Relaxed crystal structures

LuMg2TaO6 (R3), relaxed in r2SCAN:
{"group": "R3", "cell": {"a": 5.274, "c": 14.238}, "sites": [["Mg", "3a", 0, 0, 0.36], ["Mg", "3a", 0, 0, 0.8593], ["Lu", "3a", 0, 0, 0.645], ["Ta", "3a", 0, 0, 0.1534], ["O", "9b", 0.2955, 0.0155, 0.2505], ["O", "9b", 0.6737, 0.9813, 0.7571]]}
